Relaxed structures: amorphous As45Ga15S40

A learned potential made each cell by melting and quenching, and set its density. DFT then relaxed only the atoms.

A cell of the glass (36 As, 12 Ga and 32 S atoms), relaxed in r2SCAN-D3:
80
Lattice="12.6841 0 0 0 12.6841 0 0 0 12.6841" pbc="T T T"
As 2.476 11.712 0.07
S 3.993 8.177 0.154
Ga 6.126 8.763 0.335
S 0.373 6.421 0.678
As 6.015 4.042 0.902
As 5.637 1.548 0.996
Ga 12.66 8.683 1.371
S 9.896 4.438 1.607
S 12.223 12.391 1.626
Ga 10.368 11.153 1.892
S 3.531 11.412 1.932
S 10.515 8.915 2.008
Ga 3.441 9.081 2.123
S 0.576 3.022 2.51
Ga 1.113 5.357 2.584
S 3.361 5.189 2.716
As 6.893 8.66 2.831
S 1.432 8.724 3.052
As 11.176 2.446 3.313
As 9.973 5.928 3.308
S 9.037 12.229 3.297
As 7.466 6.288 3.551
S 4.888 8.502 3.78
Ga 7.696 10.659 4.096
S 5.752 11.792 4.481
S 3.227 1.169 4.559
Ga 1.435 2.536 4.647
S 0.187 5.872 4.567
As 5.498 3.555 4.866
As 3.727 5.375 4.95
As 12.261 11.461 5.042
S 12.223 1.252 5.138
As 10.516 4.179 5.097
S 8.591 2.89 5.334
As 2.064 10.848 5.446
As 1.505 4.628 5.917
As 8.008 6.552 5.965
As 2.487 8.333 6.146
As 4.396 1.926 6.345
As 0.184 8.987 6.259
S 8.683 10.201 6.256
As 6.209 12.662 6.412
As 7.227 4.229 6.566
S 6.166 7.442 6.941
As 8.838 12.46 6.851
As 12.114 12.059 7.51
As 1.991 12.141 7.564
Ga 6.995 9.388 7.678
S 5.491 11.129 7.929
As 3.588 4.733 8.408
As 3.363 8.611 8.373
As 12.324 9.75 8.484
S 11.08 2.978 8.688
S 2.089 3.102 8.826
S 0.385 6.379 9.026
S 8.749 12.676 9.052
As 1.903 10.378 9.269
Ga 0.188 4.161 9.417
S 8.545 9.091 9.475
As 5.688 1.893 9.653
As 2.49 6.639 9.693
As 5.319 4.273 10.101
S 12.621 0.384 10.42
As 3.639 0.846 10.461
Ga 8.259 11.018 10.613
As 10.997 1.973 10.69
S 10.15 6.136 10.814
As 4.179 11.146 10.985
As 9.109 7.92 11.602
As 7.106 1.514 11.667
S 12.464 3.522 11.695
S 7.683 3.656 12.07
As 3.947 4.295 12.13
S 7.2 6.981 12.134
S 6.392 10.953 12.102
S 0.674 9.795 12.158
S 9.747 11.59 12.235
Ga 12.05 11.725 12.153
Ga 11.213 5.27 12.627
As 3.424 1.896 12.68

A cell of the glass (36 As, 12 Ga and 32 S atoms), relaxed in r2SCAN-D3:
80
Lattice="12.6841 0 0 0 12.6841 0 0 0 12.6841" pbc="T T T"
S 1.932 5.859 0.129
S 11.728 4.546 0.206
As 6.08 12.236 0.255
S 3.86 12.669 0.343
S 10.714 0.754 0.494
S 6.839 1.602 0.687
Ga 1.054 9.872 0.711
As 0.26 0.985 0.758
S 3.34 9.191 0.824
As 9.723 11.475 1.134
As 2.445 3.867 1.227
S 12.056 8.312 1.157
As 5.615 4.377 1.342
As 6.76 8.155 1.483
As 0.075 3.234 1.79
As 8.041 4.643 1.941
As 4.872 6.617 2.071
Ga 11.391 10.201 2.507
S 0.794 11.069 2.593
As 8.583 6.962 2.736
S 6.256 9.762 2.933
As 8.528 0.931 3.313
As 1.237 6.437 3.282
S 3.151 1.274 4.112
As 8.067 3.351 4.182
S 5.858 3.783 4.172
S 10.473 0.373 4.277
As 11.755 5.886 4.374
S 10.669 9.272 4.428
As 2.144 4.57 4.656
S 7.443 6.887 4.687
As 6.689 12.458 4.66
Ga 6.694 9.044 5.029
As 3.314 11.872 4.951
As 1.902 7.964 5.143
Ga 4.702 2.286 5.451
Ga 10.128 11.183 5.517
As 0.99 11.381 5.684
As 12.645 3.909 5.788
S 7.837 10.945 5.906
As 0.547 1.207 6.217
As 3.166 6.093 6.345
As 12.535 7.248 6.329
S 6.23 1.003 6.472
As 9.083 6.01 6.524
S 5.244 8.787 6.712
S 9.612 1.794 7.241
S 3.65 3.25 7.243
As 7.217 4.493 7.317
As 3.669 12.175 7.429
As 1.072 5.345 7.5
S 11.028 11.325 7.598
S 8.812 7.882 7.822
S 1.786 10.9 7.755
As 2.327 1.549 7.931
As 11.45 0.793 8.036
S 10.701 5.055 8.308
Ga 6.452 7.874 8.387
Ga 9.019 3.478 8.644
S 6.148 5.689 8.836
Ga 10.177 6.89 9.518
S 5.681 1.435 9.807
As 4.873 10.595 9.842
S 12.011 8.002 10.048
S 6.088 8.791 10.44
As 6.644 12.181 10.479
As 2.005 4.974 10.671
As 12.399 3.915 10.795
S 8.961 2.948 10.912
As 0.788 1.705 11.164
Ga 6.635 2.675 11.387
S 1.073 10.814 11.383
S 9.131 6.78 11.601
As 2.951 2.789 11.651
Ga 3.303 10.885 11.729
S 5.904 4.792 11.815
Ga 10.908 8.553 11.912
S 9.607 10.368 11.876
Ga 9.321 4.648 12.398
As 3.916 7.201 12.556

A cell of the glass (36 As, 12 Ga and 32 S atoms), relaxed in r2SCAN-D3:
80
Lattice="12.6841 0 0 0 12.6841 0 0 0 12.6841" pbc="T T T"
As 11.691 12.242 0.085
As 5.366 6.64 0.318
As 6.428 4.455 0.522
As 4.104 12.528 0.832
As 3.537 10.118 1.11
As 4.326 3.132 1.181
S 2.699 4.619 1.331
As 9.536 5.389 1.272
As 12.628 10.279 1.373
S 10.692 3.487 1.453
As 10.721 8.757 1.58
S 2.242 0.616 1.935
S 0.225 6.295 1.867
S 9.005 9.777 2.488
As 7.627 4.571 2.667
As 4.949 7.295 2.69
As 5.384 9.747 2.694
As 11.007 6.676 2.878
S 8.842 0.338 3.25
S 12.43 11.264 3.328
As 3.055 10.097 3.505
As 4.813 3.157 3.625
As 5.087 0.729 3.731
Ga 10.214 11.287 3.781
As 6.998 6.635 3.853
As 2.773 12.572 3.989
As 2.898 4.618 4.546
As 8.252 1.93 4.674
S 1.252 3.173 5.239
As 11.942 4.266 5.208
S 0.75 7.688 5.439
S 11.914 0.71 5.589
S 6.965 11.128 5.69
As 6.319 0.566 5.879
Ga 5.952 5.772 6.009
S 10.482 10.394 6.03
Ga 9.97 1.611 6.392
S 10.177 6.848 6.389
S 3.913 4.844 6.508
As 12.461 6.192 6.712
S 1.413 11.088 6.69
S 7.343 4.138 6.831
As 4.509 8.964 6.893
As 12.064 11.852 7.184
S 10.95 3.544 7.256
S 6.273 7.64 7.319
Ga 8.615 11.145 7.301
Ga 1.205 8.911 7.364
Ga 9.187 5.111 7.568
As 4.514 0.234 7.807
Ga 10.384 8.648 7.852
S 9.117 0.484 8.136
S 3.065 8.114 8.362
As 5.509 10.75 8.392
S 1.304 2.163 8.771
S 12.294 8.632 8.924
S 8.671 9.566 8.881
S 9.041 5.818 9.727
As 5.184 1.387 9.986
As 7.198 12.656 10.338
Ga 1.541 3.751 10.392
As 7.972 4.007 10.429
S 3.571 4.619 10.416
Ga 1.032 0.816 10.492
As 4.291 10.261 10.515
As 9.742 2.457 10.642
S 12.327 5.15 10.771
S 12.629 11.6 10.815
As 6.126 7.887 11.048
As 3.483 12.636 11.042
S 1.924 7.78 11.848
As 6.163 11.111 11.916
Ga 11.546 3.416 12.057
S 10.699 8.17 12.126
As 8.467 1.045 12.201
S 0.898 2.331 12.208
Ga 3.123 5.927 12.178
S 7.401 9.253 12.166
S 9.575 11.744 12.202
Ga 12.636 6.883 12.327

A cell of the glass (36 As, 12 Ga and 32 S atoms), relaxed in r2SCAN-D3:
80
Lattice="12.6841 0 0 0 12.6841 0 0 0 12.6841" pbc="T T T"
S 7.219 10.071 0.283
S 7.801 3.487 0.432
S 2.167 6.018 0.527
As 6.589 12.223 0.917
As 11.016 4.963 1.223
Ga 2.518 8.2 1.341
As 12.031 9.705 1.275
As 3.071 0.518 1.419
As 11.326 2.497 1.392
S 4.557 11.501 1.819
As 9.46 12.466 2.103
As 6.669 4.069 2.196
S 10.331 8.551 2.233
Ga 8.719 10.112 2.155
As 11.877 12.086 2.154
As 0.713 2.866 2.623
S 0.96 9.088 2.678
S 4.187 7.735 2.801
S 5.999 2.02 2.918
As 3.723 2.428 2.923
As 12.641 5.147 3.103
Ga 4.87 9.639 3.568
As 8.493 4.551 4.093
As 7.252 9.786 4.164
S 12.199 12.083 4.367
Ga 0.185 1.551 4.588
S 2.894 5.028 4.788
As 6.888 6.319 4.799
As 10.947 5.003 4.898
As 3.802 1.442 5.235
S 3.755 10.849 5.22
As 6.942 11.997 5.21
As 8.501 8.046 5.7
As 7.743 2.961 5.835
S 11.384 3.059 5.824
S 0.784 8.103 5.899
As 4.178 3.815 6.074
S 1.82 1.405 6.187
S 8.91 12.179 6.21
Ga 2.3 6.414 6.499
Ga 2.611 9.382 6.646
As 6.402 4.843 6.713
As 5.479 10.773 6.841
S 4.042 7.701 7.092
S 11.019 9.848 7.228
Ga 9.604 3.229 7.503
S 7.713 8.225 7.725
As 12.216 8.033 7.848
As 4.553 0.051 8.027
S 6.278 1.461 8.05
S 1.421 5.106 8.113
Ga 8.276 0.352 8.24
S 9.898 5.347 8.171
S 1.854 10.781 8.223
As 3.104 3.706 8.357
Ga 9.338 9.559 8.735
S 9.846 1.678 9.064
As 4.875 5.282 9.186
S 7.747 11.181 9.47
As 0.912 9.282 9.612
S 6.072 3.766 10.192
As 4.465 11.703 10.326
As 10.21 5.161 10.41
As 3.246 8.499 10.352
As 2.658 0.7 10.629
S 12.002 6.555 10.613
S 10.318 9.406 10.774
S 8.622 6.592 11.118
As 3.587 6.225 11.316
As 5.962 0.641 11.449
S 1.115 3.414 11.369
Ga 8.888 10.903 11.487
Ga 7.017 5.17 11.694
As 12.308 1.838 11.844
As 4.032 1.933 12.295
Ga 0.132 5.278 12.265
S 2.998 9.565 12.285
As 0.983 12.551 12.253
S 9.389 0.157 12.539
S 5.419 6.647 12.453

A cell of the glass (36 As, 12 Ga and 32 S atoms), relaxed in r2SCAN-D3:
80
Lattice="12.6841 0 0 0 12.6841 0 0 0 12.6841" pbc="T T T"
As 10.468 12.017 0.023
As 5.824 6.953 0.14
As 0.979 6.048 0.477
As 0.966 3.528 0.564
As 4.183 0.199 0.713
As 0.152 11.845 0.843
As 6.711 2.649 0.959
Ga 3.685 7.872 1.175
S 7.265 10.182 1.31
As 4.269 2.678 1.418
As 9.779 4.214 1.562
As 9.286 7.965 1.611
As 11.246 6.31 1.743
As 7.382 4.839 1.961
S 2.567 5.977 2.018
S 12.165 0.888 2.162
As 12.514 9.715 2.162
S 3.933 9.687 2.424
As 10.094 10.151 2.37
S 9.101 1.17 3.037
Ga 6.028 9.457 3.15
As 6.89 1.612 3.293
As 10.53 3.296 3.725
S 6.45 7.382 3.898
Ga 0.8 0.938 4.014
S 2.146 11.859 4.024
As 11.464 5.646 4.132
As 6.771 3.969 4.156
S 1.889 2.918 4.295
As 0.4 10.501 4.451
S 7.063 10.99 4.482
As 9.173 10.262 4.77
Ga 9.624 0.015 5.044
S 1.458 8.62 5.011
As 9.458 6.565 5.192
As 8.842 4.125 5.41
S 3.771 5.777 5.472
S 11.812 0.675 5.734
Ga 5.274 7.419 5.821
As 0.313 5.905 6.062
S 8.271 1.194 6.41
S 4.521 9.555 6.404
As 2.287 2.594 6.49
As 0.075 3.555 6.976
Ga 2.256 9.402 6.973
As 10.84 6.296 7.273
As 3.476 4.685 7.376
As 12.217 11.895 7.643
S 6.739 7.308 7.68
S 1.724 11.507 7.67
S 11.084 8.454 7.797
S 5.49 3.857 8.008
Ga 7.552 0.027 8.159
Ga 6.015 9.541 8.205
S 8.03 10.538 8.177
S 5.378 0.375 8.642
S 1.973 7.763 8.651
S 0.771 4.445 8.942
As 8.958 3.437 8.989
S 12.506 0.923 9.111
Ga 6.254 5.628 9.168
Ga 12.493 8.092 9.51
As 11.496 4.375 9.991
S 4.783 9.984 10.02
S 8.789 1.444 10.091
S 7.998 4.828 10.429
Ga 3.444 8.26 10.375
As 5.373 1.436 10.6
Ga 11.012 0.822 10.794
S 4.787 6.338 10.866
S 11.556 6.386 10.909
As 10.224 10.32 10.896
S 12.402 9.798 10.966
As 3.013 0.94 11.297
S 11.855 3.01 11.822
As 9.158 8.215 11.801
As 3.102 3.338 11.944
As 6.815 9.112 12.099
S 2.276 8.563 12.225
S 6.058 12.566 12.173

A cell of the glass (36 As, 12 Ga and 32 S atoms), relaxed in r2SCAN-D3:
80
Lattice="12.6841 0 0 0 12.6841 0 0 0 12.6841" pbc="T T T"
As 1.453 5.894 0.125
S 11.119 0.517 0.41
S 1.999 1.009 0.428
S 9.757 6.815 0.476
As 0.907 8.265 0.786
S 9.425 10.153 0.945
As 6.023 9.792 1.118
As 5.095 4.671 1.344
Ga 10.974 5.151 1.363
As 4.348 11.687 1.384
S 7.652 0.372 1.741
S 9.338 3.456 1.73
As 3.123 8.08 1.896
As 2.886 5.571 2.111
As 12.098 0.651 2.314
S 6.247 6.053 2.646
Ga 9.025 11.47 2.71
As 5.779 0.256 2.905
As 4.716 2.614 2.862
Ga 8.202 4.997 3.127
S 1.08 8.271 3.144
As 1.014 10.653 3.127
As 2.371 2.61 3.497
As 11.883 5.594 3.589
As 3.36 11.029 3.57
S 10.669 12.607 3.79
As 9.727 6.688 4.008
S 11.717 3.415 4.215
As 6.279 10.398 4.504
S 8.441 10.318 4.633
S 7.773 3.256 4.728
Ga 2.862 0.56 4.789
Ga 5.469 3.146 5.11
As 2.347 4.388 5.421
S 4.466 5.063 5.644
As 0.453 10.64 5.594
S 1.105 0.007 6.144
S 2.242 9.318 6.078
S 4.701 1.208 6.186
As 11.146 3.253 6.4
As 9.247 6.328 6.394
S 5.514 10.4 6.505
As 8.714 3.91 6.697
S 8.134 0.243 6.786
As 11.561 5.632 6.973
S 1.939 3.443 7.407
As 1.545 7.784 7.616
As 10.033 0.444 7.925
Ga 7.093 11.298 7.976
Ga 3.673 2.128 8.083
As 12.044 8.563 8.374
S 5.759 3.196 8.67
As 8.697 9.567 8.732
S 4.747 7.804 8.818
As 12.484 10.879 9.146
As 11.233 5.078 9.386
As 2.649 0.42 9.55
S 9.315 1.942 9.481
S 9.155 5.929 9.452
As 2.775 8.579 9.642
Ga 7.105 1.512 9.654
As 10.076 11.348 9.658
S 5.996 12.256 9.716
S 0.571 1.351 9.794
As 1.87 6.316 10.288
As 12.217 7.142 10.359
Ga 5.872 8.016 10.715
Ga 5.495 3.99 10.796
S 7.949 9.047 10.872
S 0.38 10.672 11.31
S 3.384 3.576 11.445
Ga 8.723 5.562 11.635
S 6.4 5.941 11.575
Ga 0.36 0.247 11.743
As 3.672 1.3 11.662
S 6.88 2.434 11.913
As 9.035 3.169 12.155
S 4.539 9.017 12.268
As 7.745 10.99 12.352
S 12.594 4.339 12.602
